Relaxed structures: R3m InSe(0001) on P41212 SiO2(001)

5 cells of InSe(0001) on 3 of SiO2(001), with [10-10] along [110]; the film is strained by +4.5% and +0.6% in the plane and −1.7% along its normal. The learned potential PET-MAD placed the film on the substrate, for up to three pairs of terminations. DFT then relaxed up to 6 Å on each side of the interface, with the rest of the substrate held and the rest of the film rigid, and the same atoms of each slab alone.

The interface (30 In, 66 O, 30 Se and 33 Si atoms), relaxed in r2SCAN+rVV10:
159
Lattice="4.9536 4.9536 0 -9.9073 4.9536 0 0 0 56" pbc="T T F"
O -1.911 1.301 7.12
O -6.865 6.255 7.12
O -1.911 6.255 7.12
Si -8.001 5.896 8.045
Si -3.047 5.896 8.045
Si 1.907 5.896 8.045
O -8.646 4.457 8.345
O -3.693 4.457 8.345
O 1.261 4.457 8.345
O -3.732 1.936 9.117
O 1.221 1.936 9.117
O -3.732 6.889 9.117
Si -3.45 3.454 9.592
Si 1.504 3.454 9.592
Si -3.45 8.407 9.592
O -6.868 3.633 10.064
O -1.915 3.633 10.064
O 3.039 3.633 10.064
O -4.394 3.786 10.852
O 0.56 3.786 10.852
O -4.394 8.74 10.852
Si -5.921 3.989 11.32
Si -0.968 3.989 11.32
Si 3.986 3.989 11.32
O -6.139 5.525 11.763
O -1.185 5.525 11.763
O 3.769 5.525 11.763
O -1.302 3.046 12.584
O -6.256 7.999 12.584
O -1.302 7.999 12.584
Si -1.513 1.512 13.034
Si -6.466 6.466 13.034
Si -1.513 6.466 13.034
O -7.999 6.256 13.484
O -3.046 6.256 13.484
O 1.908 6.256 13.484
O -0.569 1.174 14.298
O -5.523 6.128 14.298
O -0.569 6.128 14.298
Si 0.964 0.964 14.748
Si -3.989 5.918 14.748
Si 0.964 5.918 14.748
O -8.733 4.385 15.198
O -3.779 4.385 15.198
O 1.174 4.385 15.198
O -3.651 1.908 16.012
O 1.302 1.908 16.012
O -3.651 6.862 16.012
Si -3.441 3.441 16.462
Si 1.512 3.441 16.462
Si -3.441 8.395 16.462
O -6.862 3.651 16.912
O -1.908 3.651 16.912
O 3.046 3.651 16.912
O -4.385 3.779 17.726
O 0.569 3.779 17.726
O -4.385 8.733 17.726
Si -5.918 3.989 18.175
Si -0.964 3.989 18.175
Si 3.989 3.989 18.175
O -6.128 5.523 18.625
O -1.174 5.523 18.625
O 3.779 5.523 18.625
O -1.302 3.046 19.439
O -6.256 7.999 19.439
O -1.302 7.999 19.439
Si -1.513 1.512 19.889
Si -6.466 6.466 19.889
Si -1.513 6.466 19.889
O 1.914 6.154 20.303
O -8.02 6.269 20.266
O -3.031 6.274 20.429
O -0.564 6.109 21.137
O -0.554 1.216 21.169
O -5.546 6.178 21.174
Si -8.907 5.942 21.569
Si 0.961 5.856 21.571
Si -4.024 6.006 21.684
O -8.65 4.412 22.002
O 1.094 4.349 22.117
O -3.896 4.469 22.164
O -3.602 1.901 22.756
O 1.457 1.903 22.82
O -3.751 6.982 22.946
Si -3.59 3.402 23.315
Si 1.438 3.411 23.388
Si -3.567 8.532 23.384
O -2.118 3.694 23.894
O -7.071 3.818 24.076
O 2.808 3.845 24.067
O -4.614 9.077 24.464
O -1.216 1.286 24.599
O -4.602 3.431 24.56
O 0.327 3.467 24.568
Si -1.129 2.86 24.831
Si 3.86 4.651 24.991
Si -1.121 7.966 25.06
O -1.572 6.49 25.359
O 3.67 4.46 26.559
Se 0.876 5.477 26.881
Se -8.258 6.329 26.895
Se -1.683 3.341 27.033
Se -4.246 7.035 26.964
Se -5.798 3.687 27.337
In -1.826 6.051 27.478
In -4.8 9.393 28.052
In 0.772 3.369 28.3
In -3.686 2.428 28.443
In -6.137 6.041 28.395
In -2.148 6.412 30.625
In -5.161 9.427 30.908
In 0.75 3.484 31.047
In -3.195 2.543 31.117
In -6.152 5.504 31.079
Se -5.479 3.197 32.175
Se -1.516 4.188 32.175
Se 2.447 5.178 32.175
Se -8.452 6.169 32.175
Se -4.489 7.16 32.175
Se -0.849 1.89 35.247
Se -3.821 4.862 35.247
Se 0.142 5.853 35.247
Se -6.793 7.834 35.247
Se -2.83 8.825 35.247
In -5.496 3.189 36.461
In -1.533 4.179 36.461
In 2.43 5.17 36.461
In -8.468 6.161 36.461
In -4.505 7.152 36.461
In -5.499 3.176 39.253
In -1.536 4.167 39.253
In 2.427 5.157 39.253
In -8.471 6.148 39.253
In -4.508 7.139 39.253
Se -0.856 1.876 40.467
Se -3.828 4.848 40.467
Se 0.135 5.839 40.467
Se -6.8 7.82 40.467
Se -2.837 8.811 40.467
Se -3.16 2.55 43.539
Se 0.803 3.541 43.539
Se -6.133 5.523 43.539
Se -2.17 6.513 43.539
Se -5.142 9.486 43.539
In -0.873 1.868 44.753
In -3.845 4.84 44.753
In 0.118 5.831 44.753
In -6.817 7.812 44.753
In -2.854 8.803 44.753
In -0.866 1.862 47.552
In -3.838 4.834 47.552
In 0.125 5.825 47.552
In -6.81 7.806 47.552
In -2.847 8.797 47.552
Se -3.156 2.545 48.766
Se 0.807 3.535 48.766
Se -6.128 5.517 48.766
Se -2.166 6.507 48.766
Se -5.138 9.48 48.766

The strained slab of R3m InSe(0001) alone (30 In and 30 Se atoms), relaxed in r2SCAN+rVV10:
60
Lattice="4.9536 4.9536 0 -9.9073 4.9536 0 0 0 35.84" pbc="T T F"
Se -4.707 2.42 7.012
Se -0.744 3.411 7.014
Se 3.219 4.401 7.016
Se -7.677 5.393 7.016
Se -3.715 6.385 7.014
In -2.418 1.738 8.23
In 1.545 2.729 8.23
In -5.388 4.71 8.23
In -1.425 5.701 8.23
In -4.399 8.675 8.23
In -2.425 1.732 11.028
In 1.538 2.724 11.027
In -5.397 4.706 11.029
In -1.434 5.695 11.028
In -4.407 8.668 11.028
Se -4.714 2.417 12.236
Se -0.751 3.407 12.236
Se 3.212 4.398 12.236
Se -7.686 5.389 12.236
Se -3.724 6.38 12.236
Se -0.084 1.11 15.309
Se -3.056 4.082 15.309
Se 0.907 5.073 15.309
Se -6.028 7.054 15.309
Se -2.065 8.045 15.309
In -4.731 2.409 16.522
In -0.768 3.399 16.522
In 3.195 4.39 16.522
In -7.703 5.381 16.522
In -3.74 6.372 16.522
In -4.734 2.396 19.315
In -0.771 3.387 19.315
In 3.192 4.377 19.315
In -7.706 5.368 19.315
In -3.743 6.359 19.315
Se -0.091 1.096 20.529
Se -3.063 4.068 20.529
Se 0.9 5.059 20.529
Se -6.035 7.04 20.529
Se -2.072 8.031 20.529
Se -2.395 1.77 23.601
Se 1.567 2.761 23.601
Se -5.368 4.743 23.601
Se -1.405 5.733 23.601
Se -4.377 8.706 23.601
In -0.108 1.088 24.814
In -3.08 4.06 24.814
In 0.883 5.051 24.814
In -6.052 7.032 24.814
In -2.089 8.023 24.814
In -0.101 1.082 27.614
In -3.073 4.054 27.614
In 0.89 5.045 27.614
In -6.045 7.026 27.614
In -2.082 8.017 27.614
Se -2.391 1.764 28.828
Se 1.572 2.755 28.828
Se -5.363 4.737 28.828
Se -1.401 5.727 28.828
Se -4.373 8.7 28.828

The interface (30 In, 66 O, 30 Se and 33 Si atoms), relaxed in r2SCAN+rVV10:
159
Lattice="4.9536 4.9536 0 -9.9073 4.9536 0 0 0 56" pbc="T T F"
O -0.788 1.311 7.322
O -5.742 6.264 7.322
O -0.788 6.264 7.322
Si 0.475 0.944 8.067
Si -4.478 5.897 8.067
Si 0.475 5.897 8.067
O -8.805 4.433 8.234
O -3.851 4.433 8.234
O 1.103 4.433 8.234
O -3.611 1.916 9.003
O 1.343 1.916 9.003
O -3.611 6.87 9.003
Si -3.424 3.457 9.453
Si 1.529 3.457 9.453
Si -3.424 8.41 9.453
O -6.844 3.669 9.89
O -1.89 3.669 9.89
O 3.064 3.669 9.89
O -4.367 3.775 10.732
O 0.586 3.775 10.732
O -4.367 8.728 10.732
Si -5.907 3.99 11.165
Si -0.953 3.99 11.165
Si -5.907 8.944 11.165
O -6.117 5.529 11.603
O -1.163 5.53 11.603
O 3.791 5.529 11.603
O -1.302 3.046 12.423
O -6.256 7.999 12.423
O -1.302 7.999 12.423
Si -1.513 1.512 12.873
Si -6.466 6.466 12.873
Si -1.513 6.466 12.873
O -7.999 6.256 13.323
O -3.046 6.256 13.323
O 1.908 6.256 13.323
O -0.569 1.174 14.137
O -5.523 6.128 14.137
O -0.569 6.128 14.137
Si 0.964 0.964 14.587
Si -3.989 5.918 14.587
Si 0.964 5.918 14.587
O -8.733 4.385 15.036
O -3.779 4.385 15.036
O 1.174 4.385 15.036
O -3.651 1.908 15.851
O 1.302 1.908 15.851
O -3.651 6.862 15.851
Si -3.441 3.441 16.3
Si 1.512 3.441 16.3
Si -3.441 8.395 16.3
O -6.862 3.651 16.75
O -1.908 3.651 16.75
O 3.046 3.651 16.75
O -4.385 3.779 17.564
O 0.569 3.779 17.564
O -4.385 8.733 17.564
Si -5.918 3.989 18.014
Si -0.964 3.989 18.014
Si 3.989 3.989 18.014
O -6.128 5.523 18.464
O -1.174 5.523 18.464
O 3.779 5.523 18.464
O -1.302 3.046 19.278
O -6.256 7.999 19.278
O -1.302 7.999 19.278
Si -1.513 1.512 19.728
Si -6.466 6.466 19.728
Si -1.513 6.466 19.728
O 1.882 6.294 20.07
O -8.011 6.258 20.166
O -3.023 6.224 20.267
O -0.58 1.165 21.004
O -5.546 6.077 20.977
O -0.548 6.161 20.999
Si 0.97 0.987 21.45
Si 1.006 5.938 21.365
Si -4.034 5.886 21.49
O 1.245 4.382 21.723
O -8.704 4.419 21.943
O -3.859 4.364 21.993
O -3.479 1.878 22.623
O 1.341 1.971 22.679
O -3.858 6.865 22.754
Si 1.537 3.518 23.053
Si -3.49 3.377 23.22
Si -3.527 8.377 23.199
O 3.03 3.746 23.611
O -1.993 8.365 23.666
O -2.063 3.868 23.797
O 0.551 4.037 24.225
O -4.527 3.402 24.449
O -4.48 8.851 24.427
Si 4.007 4.689 24.495
O -1.047 1.259 24.607
Si -0.904 4.511 24.665
O -1.043 6.106 24.735
Si -1.039 7.766 24.833
O -6.484 3.308 26.265
Se -7.929 5.586 26.829
Se -3.774 6.26 26.809
Se -0.885 3.588 26.878
Se 3.329 4.173 26.882
Se 0.628 7.037 27.404
In -5.542 4.527 27.78
In -4.231 8.562 28.03
In 1.425 2.743 28.12
In -2.026 1.464 28.206
In -1.55 5.802 28.179
In -5.402 4.704 30.69
In -4.363 8.659 30.842
In -2.369 1.731 30.947
In 1.543 2.739 30.911
In -1.441 5.701 30.92
Se -4.695 2.416 32.073
Se -0.732 3.407 32.073
Se 3.231 4.398 32.073
Se -7.667 5.388 32.073
Se -3.704 6.379 32.073
Se -0.064 1.109 35.145
Se -3.036 4.082 35.145
Se 0.927 5.072 35.145
Se -6.008 7.054 35.145
Se -2.045 8.044 35.145
In -4.711 2.408 36.359
In -0.748 3.399 36.359
In 3.215 4.39 36.359
In -7.683 5.38 36.359
In -3.72 6.371 36.359
In -4.714 2.395 39.151
In -0.751 3.386 39.151
In 3.212 4.377 39.151
In -7.686 5.368 39.151
In -3.723 6.358 39.151
Se -0.071 1.095 40.365
Se -3.043 4.067 40.365
Se 0.92 5.058 40.365
Se -6.016 7.04 40.365
Se -2.053 8.03 40.365
Se -2.376 1.77 43.438
Se 1.587 2.761 43.438
Se -5.348 4.742 43.438
Se -1.385 5.733 43.438
Se -4.357 8.705 43.438
In -0.088 1.087 44.651
In -3.06 4.059 44.651
In 0.903 5.05 44.651
In -6.032 7.032 44.651
In -2.069 8.022 44.651
In -0.081 1.081 47.45
In -3.053 4.054 47.45
In 0.91 5.044 47.45
In -6.025 7.026 47.45
In -2.062 8.017 47.45
Se -2.371 1.764 48.664
Se 1.592 2.755 48.664
Se -5.344 4.736 48.664
Se -1.381 5.727 48.664
Se -4.353 8.699 48.664
